Relaxed surfaces of ZnMo2O4 (Fd-3m)

Miller indices refer to the conventional cell with roughly a = 8.8 Å. A slab's termination, or an adsorbate's site, needn't be the most stable one. Unless it was free, the lattice is the bulk crystal's, which may come from another functional.

A (111) slab (24 Mo, 48 O and 12 Zn atoms), relaxed in r2SCAN+U:
84
Lattice="6.1684 0 0 0 10.7813 0 0 0 29.7572" pbc="T T F"
Mo 3.394 3.817 7.239
Zn 0.532 1.914 8.532
O 3.64 5.411 8.512
Zn 3.65 7.346 8.531
O 2.184 2.872 8.596
O 5.099 2.874 8.594
O 2.043 8.191 8.746
O 0.471 0.08 8.763
O 3.622 0.113 8.83
O 0.477 5.486 8.831
O 5.231 8.297 8.836
Mo 5.2 9.992 9.792
Mo 3.671 1.9 9.883
Mo 5.117 4.58 9.882
Mo 2.076 4.658 9.868
Mo 0.573 7.289 9.89
Mo 2.047 9.951 9.856
O 2.106 1.014 11.047
O 5.123 0.914 11.087
O 3.563 3.685 11.072
O 0.537 3.821 11.105
O 5.154 6.354 11.083
O 0.495 9.1 11.068
O 3.689 9.215 11.082
O 2.026 6.324 11.155
Zn 0.533 1.937 11.795
Zn 3.607 7.347 11.796
Mo 3.565 0.15 12.354
Mo 0.46 5.546 12.401
Zn 3.583 3.754 13.037
Zn 0.515 9.155 13.031
O 3.601 1.856 13.657
O 1.982 4.738 13.692
O 5.184 4.7 13.738
O 0.532 7.266 13.671
O 2.118 10.123 13.714
O 5.068 10.13 13.667
O 0.461 1.991 13.754
O 3.559 7.398 13.765
Mo 2.032 1.118 14.91
Mo 0.539 3.773 14.937
Mo 5.13 6.497 14.903
Mo 3.623 9.184 14.929
Mo 5.116 1.058 14.955
Mo 2.046 6.46 14.963
O 3.546 0.184 16.111
O 0.474 5.558 16.101
O 2.1 8.256 16.127
O 0.517 0.32 16.208
O 1.984 2.827 16.198
O 5.202 2.833 16.151
O 3.616 5.691 16.195
O 5.066 8.218 16.174
Zn 3.599 3.802 16.835
Zn 0.499 9.202 16.829
Mo 0.481 2.026 17.512
Mo 3.545 7.411 17.465
Zn 3.617 0.239 18.071
Zn 0.523 5.61 18.07
O 5.11 6.633 18.711
O 5.19 1.162 18.819
O 2.039 1.261 18.778
O 0.605 3.742 18.783
O 3.58 3.857 18.797
O 2.07 6.602 18.782
O 3.622 9.136 18.761
O 0.479 9.271 18.794
Mo 0.587 0.276 19.983
Mo 5.132 3.005 20.009
Mo 3.658 5.667 19.975
Mo 5.161 8.299 19.998
Mo 2.033 8.376 19.983
Mo 2.116 2.965 20.074
O 0.538 2.062 21.036
O 2.147 4.659 21.029
O 3.562 7.47 21.034
O 3.555 2.095 21.103
O 5.127 4.765 21.12
Zn 3.616 0.261 21.333
Zn 0.566 5.61 21.335
O 2.014 10.082 21.272
O 5.269 10.085 21.27
O 0.556 7.545 21.353
Mo 0.31 9.14 22.627

A (111) slab (24 Mo, 48 O and 12 Zn atoms, net moment 1 μB), relaxed in r2SCAN+U with the first 32 atoms held:
84
Lattice="6.1684 0 0 0 10.7813 0 0 0 29.1248" pbc="T T F"
Zn 3.084 0.121 11.717
Zn 0 5.512 11.717
Mo 3.048 3.723 12.349
Mo 6.132 9.113 12.349
Zn 0 1.934 12.981
Zn 3.084 7.325 12.981
O 0.029 0.054 13.618
O 4.57 2.916 13.631
O 3.113 5.444 13.618
O 1.486 8.307 13.631
O 3.055 0.172 13.701
O 1.598 2.883 13.679
O 6.139 5.563 13.701
O 4.682 8.274 13.679
Mo 1.542 4.675 14.848
Mo 4.626 10.065 14.848
Mo 3.121 1.958 14.879
Mo 4.626 4.633 14.909
Mo 0.037 7.349 14.879
Mo 1.542 10.023 14.909
O 1.598 1.033 16.078
O 4.57 1 16.126
O 3.055 3.744 16.056
O 0.029 3.863 16.139
O 1.486 6.391 16.126
O 4.682 6.424 16.078
O 6.139 9.135 16.056
O 3.113 9.253 16.139
Zn 0 1.982 16.776
Zn 3.084 7.373 16.776
Mo 3.048 0.194 17.408
Mo 6.132 5.584 17.408
Mo 6.004 1.723 7.082
Mo 2.916 7.108 7.077
Zn 3.119 0.034 8.382
Zn 0.034 5.427 8.38
O 1.511 1.008 8.544
O 0.033 3.546 8.487
O 4.594 6.399 8.545
O 3.117 8.936 8.488
O 4.758 1.027 8.559
O 1.674 6.417 8.561
O 3.059 3.678 8.759
O 6.143 9.069 8.759
Mo 0.068 0.059 9.834
Mo 1.527 2.742 9.804
Mo 4.653 2.813 9.792
Mo 3.152 5.45 9.834
Mo 4.611 8.132 9.804
Mo 1.569 8.203 9.792
O 6.146 1.857 11.01
O 1.581 4.544 11.001
O 3.062 7.248 11.01
O 4.665 9.935 11
O 3.111 2.001 11.058
O 4.591 4.509 11.078
O 0.027 7.392 11.059
O 1.506 9.9 11.079
Zn 3.096 3.779 18.025
Zn 0.008 9.175 18.037
O 3.177 1.891 18.69
O 6.154 1.993 18.739
O 1.513 4.793 18.666
O 4.655 4.765 18.704
O 0.077 7.296 18.705
O 1.656 10.052 18.741
O 4.507 10.129 18.732
O 2.955 7.397 18.757
Mo 1.558 1.135 19.923
Mo 0.054 3.804 19.885
Mo 4.59 6.565 19.882
Mo 4.664 1.108 20.006
Mo 1.574 6.44 20.013
Mo 3.108 9.151 20.018
O 4.696 2.804 20.924
O 0.011 5.687 20.892
O 3.101 0.154 20.971
O 6.12 0.25 20.979
O 1.525 2.889 21.008
O 3.047 5.681 21.028
O 1.668 8.272 21.014
O 4.602 8.352 21
Zn 3.117 3.799 21.203
Zn 0.067 9.202 21.315

A (100) slab (16 Mo, 32 O and 8 Zn atoms), relaxed in r2SCAN+U with the first 28 atoms held:
56
Lattice="6.1684 0 0 0 6.1684 0 0 0 31.2316" pbc="T T F"
O 1.571 1.486 11.711
O 1.513 4.682 11.711
Mo 0 0.037 11.783
Mo 3.084 6.132 11.783
O 4.597 1.486 11.856
O 4.655 4.682 11.856
Zn 1.542 3.084 12.889
O 3.14 0.029 13.922
O 6.112 6.139 13.922
Mo 4.663 1.542 13.994
Mo 4.59 4.626 13.994
O 3.14 3.055 14.066
O 6.112 3.113 14.066
Zn 1.542 0 15.099
O 4.597 1.598 16.132
O 4.655 4.57 16.132
Mo 0 3.048 16.205
Mo 3.084 3.121 16.205
O 1.571 1.598 16.277
O 1.513 4.57 16.277
Zn 4.626 0 17.31
O 0.056 3.113 18.343
O 3.028 3.055 18.343
Mo 1.505 1.542 18.415
Mo 1.579 4.626 18.415
O 3.028 0.029 18.488
O 0.056 6.139 18.488
Zn 4.626 3.084 19.52
O 4.556 1.662 7.378
Mo 6.159 3.047 7.423
O 4.581 4.489 7.38
O 1.658 1.777 7.489
Mo 3.2 3.096 7.47
O 1.604 4.365 7.482
Zn 4.629 6.162 8.411
O 0.057 3.115 9.478
O 3.052 3.056 9.503
Mo 1.514 1.535 9.558
Mo 1.592 4.635 9.564
O 0.065 6.136 9.64
O 3.034 0.033 9.652
Zn 4.652 3.084 10.702
O 1.518 4.696 20.547
Mo 0.014 0.044 20.629
O 1.581 1.484 20.551
Mo 3.091 6.135 20.628
O 4.601 1.496 20.739
O 4.665 4.68 20.726
Zn 1.543 3.095 21.793
O 3.196 0.026 22.74
O 6.052 6.156 22.732
Mo 4.64 1.66 22.803
Mo 4.61 4.522 22.787
O 3.158 3.085 22.868
O 6.094 3.105 22.861
Zn 1.54 0.074 23.793

A (311) slab (32 Mo, 64 O and 16 Zn atoms), relaxed in r2SCAN+U with the first 44 atoms held:
112
Lattice="10.7813 0 0 -3.7228 11.8501 0 0 0 25.1269" pbc="T T F"
Mo 4.557 1.319 10.64
Mo 3.605 4.236 10.625
Mo 9.038 4.288 10.593
Mo 2.695 7.244 10.64
Mo 1.744 10.161 10.625
Mo 7.176 10.213 10.593
Zn 8.159 0.759 10.938
Zn 6.297 6.685 10.938
O 6.278 0.2 11.245
O 5.396 3.208 11.185
O 4.417 6.126 11.245
O 3.535 9.134 11.185
O 1.006 0.16 11.338
O -0.027 3.226 11.306
O -0.855 6.085 11.338
O -1.889 9.151 11.306
Mo 0.931 5.046 11.894
Mo -0.931 10.971 11.894
O 3.717 0.937 12.57
O 9.141 1.036 12.641
O 8.226 3.974 12.557
O 2.717 4.074 12.563
O 1.856 6.862 12.57
O 7.28 6.962 12.641
O 6.364 9.899 12.557
O 0.855 10 12.563
Zn 6.346 3.445 12.913
Zn 4.484 9.37 12.913
Mo 3.647 5.893 13.227
Mo 1.786 11.818 13.227
Mo -0.834 2.924 13.274
Mo -1.786 5.842 13.258
Mo -2.695 8.849 13.274
Mo -3.647 11.767 13.258
Zn 2.768 2.365 13.572
Zn 0.907 8.29 13.572
O 0.006 4.814 13.819
O -1.856 10.739 13.819
O 0.888 1.806 13.878
O 5.363 4.832 13.94
O -0.974 7.731 13.878
O 3.502 10.757 13.94
O 6.397 1.765 13.971
O 4.536 7.69 13.971
O 8.311 0.739 7.486
O 7.486 3.747 7.538
O 6.431 6.671 7.453
O 5.617 9.658 7.534
Mo 3.291 3.055 7.799
Zn 4.697 6.269 8.041
Zn 6.585 0.39 8.088
Mo 9.13 2.562 8.094
Mo 8.138 5.652 8.087
Mo 7.251 8.469 8.075
Mo 1.364 8.838 8.05
Mo 6.285 11.574 8.112
Zn 1.102 4.546 8.281
Zn -0.774 10.377 8.392
O 0.117 1.548 8.543
O -1.716 7.499 8.501
O 5.286 1.637 8.626
O -0.864 4.516 8.649
O 3.421 7.556 8.628
O 2.628 10.334 8.626
O -2.71 10.418 8.641
O 4.531 4.442 8.689
Mo 6.322 3.405 9.22
Mo 4.461 9.322 9.214
O 8.131 2.46 9.908
O 7.254 5.256 9.914
O 0.93 8.277 9.93
O 6.269 8.389 9.9
O 5.379 11.159 9.921
O 2.836 2.368 10.039
O 0.04 11.272 10.047
O 1.894 5.376 10.052
Zn 0.983 1.83 10.258
Zn -0.991 7.712 10.275
Mo 8.166 0.72 14.537
Mo 6.315 6.651 14.541
O 9.137 2.531 15.227
O 2.882 5.538 15.194
O 8.125 5.679 15.209
O 7.272 8.473 15.223
O 1.849 8.613 15.249
O 1.063 11.602 15.194
O 6.26 11.607 15.211
O 3.696 2.623 15.296
Zn 0.946 5.039 15.616
Zn -0.901 10.946 15.664
Mo 0.24 1.573 15.827
Zn 7.919 3.882 15.76
Mo -1.598 7.548 15.836
Zn 6.038 9.795 15.79
Mo 3.582 7.461 15.923
Mo 5.443 1.538 15.995
Mo 4.503 4.531 15.966
Mo 2.684 10.455 16.001
O 6.155 3.4 16.238
O 7.17 0.501 16.349
O 5.306 6.375 16.322
O 4.304 9.395 16.349
O 1.937 0.656 16.504
O 1.115 3.289 16.523
O 0.102 6.593 16.456
O -0.704 9.212 16.472
Mo 2.859 2.391 17.108
Mo 1.17 8.204 17.123
O 1.699 10.094 17.543
O 4.475 1.38 17.61
O 3.646 4.116 17.608
O 2.592 7.28 17.784

A (211) slab (24 Mo, 48 O and 12 Zn atoms, net moment 2.2 μB), relaxed in r2SCAN+U with the first 42 atoms held:
84
Lattice="6.1684 0 0 0 15.1784 0 0 0 26.243" pbc="T T F"
O 6.139 14.032 10.818
Mo 3.121 2.644 10.91
O 3.113 6.351 10.883
Zn 3.084 8.336 10.91
Mo 6.132 10.234 10.91
Zn 3.084 12.131 10.91
O 3.113 14.116 10.936
O 6.139 6.435 11.001
O 1.598 1.372 11.732
O 4.57 1.325 11.766
Mo 1.542 5.215 11.787
Mo 4.626 5.156 11.829
O 1.486 9.046 11.85
O 4.682 8.999 11.884
O 3.055 3.936 12.615
Mo 3.048 0.138 12.706
Zn 0 2.035 12.706
O 0.029 4.02 12.732
Mo 0.037 7.727 12.706
O 0.029 11.434 12.68
Zn 0 13.419 12.706
O 3.055 11.518 12.798
O 4.682 6.455 13.529
O 1.486 6.408 13.563
Mo 1.542 10.238 13.626
Mo 4.626 10.298 13.583
O 4.57 14.128 13.647
O 1.598 14.081 13.68
O 6.139 9.018 14.412
O 3.113 1.338 14.477
Zn 3.084 3.323 14.503
Mo 6.132 5.22 14.503
Zn 3.084 7.117 14.503
O 3.113 9.102 14.529
Mo 3.121 12.809 14.503
O 6.139 1.422 14.594
O 1.598 11.537 15.326
Mo 4.626 0.142 15.423
Mo 1.542 0.202 15.38
O 1.486 4.032 15.443
O 4.57 11.49 15.359
O 4.682 3.985 15.477
O 3.177 11.302 7.428
O 0.041 11.413 7.706
Zn 3.156 13.108 7.899
Mo 1.692 10.139 8.283
Mo 4.613 10.167 8.396
O 1.504 13.905 8.388
O 4.699 14.026 8.51
Mo 2.624 5.316 8.913
O 3.158 8.884 9.025
Zn 0.528 7.021 9.121
Mo 0.092 12.772 9.077
O 0.09 9.006 9.177
O 3.077 1.28 9.335
O 6.078 1.329 9.33
Zn 6.092 3.218 9.526
O 1.514 11.387 9.928
Mo 1.516 0.11 10.016
Mo 4.654 0.161 9.978
O 4.468 4.03 9.994
O 4.712 11.536 9.957
O 1.626 3.922 10.066
Zn 6.168 12.382 15.851
O 3.045 14.135 16.101
Mo 0.038 2.772 16.287
O 6.078 6.35 16.285
Mo 3.051 10.18 16.3
O 0.025 14.189 16.34
O 3.043 6.55 16.413
Zn 6.096 8.413 16.421
O 1.506 1.385 17.21
O 4.742 1.388 17.19
O 1.642 9.027 17.198
O 4.431 9.041 17.208
Mo 1.497 5.242 17.274
Mo 4.585 5.34 17.365
Zn 3.126 2.308 17.623
O 6.076 4.031 17.917
O 3.14 4.101 17.96
Mo 2.975 7.723 18.081
Mo 0.006 0.411 18.294
O 4.565 6.643 18.693
O 1.684 6.612 18.771

A (100) slab (32 Mo, 64 O and 16 Zn atoms), relaxed in r2SCAN+U:
112
Lattice="6.1684 0 0 0 12.3368 0 0 0 32.4092" pbc="T T F"
O 3.071 3.15 7.3
O 3.097 6.104 7.3
Mo 1.597 4.647 7.405
Mo 4.571 4.607 7.405
O 0.023 3.259 7.532
O 6.145 5.995 7.533
Zn 3.036 1.951 8.704
Zn 3.131 7.303 8.704
O 1.521 4.573 9.491
O 4.646 4.681 9.491
O 1.46 10.806 9.508
O 4.707 10.784 9.508
O 4.662 1.5 9.65
Mo 6.108 3.099 9.57
Mo 0.059 6.155 9.57
O 1.506 7.754 9.65
Mo 0.007 9.361 9.589
Mo 6.16 12.229 9.59
O 1.423 1.548 9.676
O 4.743 7.706 9.677
Zn 3.083 10.795 10.588
Zn 3.083 4.626 10.72
O 0.036 9.204 11.65
O 6.13 0.049 11.65
O 3.112 0.06 11.843
Mo 1.531 1.504 11.799
Mo 4.626 1.58 11.782
O 0.024 3.022 11.757
O 6.142 6.23 11.758
Mo 1.54 7.672 11.781
Mo 4.635 7.748 11.799
O 3.055 9.193 11.843
O 3.051 3.022 11.866
O 3.115 6.231 11.866
Zn -0.001 4.626 12.913
Zn 6.168 10.795 12.866
O 4.57 1.507 13.924
O 1.599 1.566 13.936
O 1.597 7.744 13.923
O 4.568 7.686 13.937
Mo 3.121 3.079 14.011
Mo 3.047 6.172 14.011
Mo 3.122 9.257 13.974
O 1.588 10.765 14.039
O 4.579 10.823 14.039
Mo 3.046 12.331 13.974
O 1.604 4.596 14.091
O 4.563 4.655 14.091
Zn 6.165 1.555 15.106
Zn 0.003 7.697 15.106
O 3.055 3.138 16.144
O 3.113 6.114 16.144
O 3.056 9.314 16.117
O 3.113 12.275 16.117
Mo 4.623 4.59 16.226
Mo 1.546 4.662 16.226
Mo 1.538 10.83 16.184
Mo 4.63 10.758 16.184
O 0.028 3.145 16.292
O 6.14 6.106 16.292
O 0.029 9.306 16.266
O 6.14 12.282 16.265
Zn 3.081 1.528 17.303
Zn 3.088 7.723 17.304
O 1.48 10.765 18.319
O 4.689 10.823 18.319
Mo 0.038 0.004 18.398
Mo 6.131 3.089 18.435
O 1.496 4.596 18.371
O 4.673 4.655 18.37
Mo 0.038 6.163 18.435
Mo 6.132 9.247 18.398
O 4.685 1.517 18.472
O 1.487 1.576 18.486
O 1.485 7.734 18.473
O 4.683 7.675 18.486
Zn 3.085 4.626 19.543
Zn 3.085 10.795 19.496
O 6.137 0.062 20.543
O 0.033 9.19 20.543
Mo 1.544 1.504 20.628
Mo 4.618 1.58 20.61
O 0.03 3.024 20.567
O 6.141 6.228 20.566
Mo 1.553 7.672 20.611
Mo 4.626 7.749 20.628
O 3.11 0.062 20.652
O 3.06 9.191 20.652
O 3.048 3.035 20.759
O 3.122 6.217 20.759
Zn 0.001 10.795 21.69
Zn 0.001 4.626 21.822
O 4.509 1.537 22.733
O 1.661 7.716 22.733
O 1.579 1.586 22.76
Mo 3.077 3.193 22.82
Mo 3.093 6.06 22.82
O 4.591 7.668 22.759
Mo 3.145 9.268 22.84
Mo 3.025 12.323 22.839
O 1.624 4.638 22.902
O 4.546 4.616 22.901
O 1.563 10.742 22.918
O 4.607 10.849 22.918
Zn 6.122 1.134 23.705
Zn 0.048 8.119 23.705
O 3.061 9.428 24.877
O 3.108 12.163 24.876
Mo 1.487 10.815 25.004
Mo 4.681 10.776 25.004
O 0.013 9.319 25.109
O 6.156 12.272 25.109
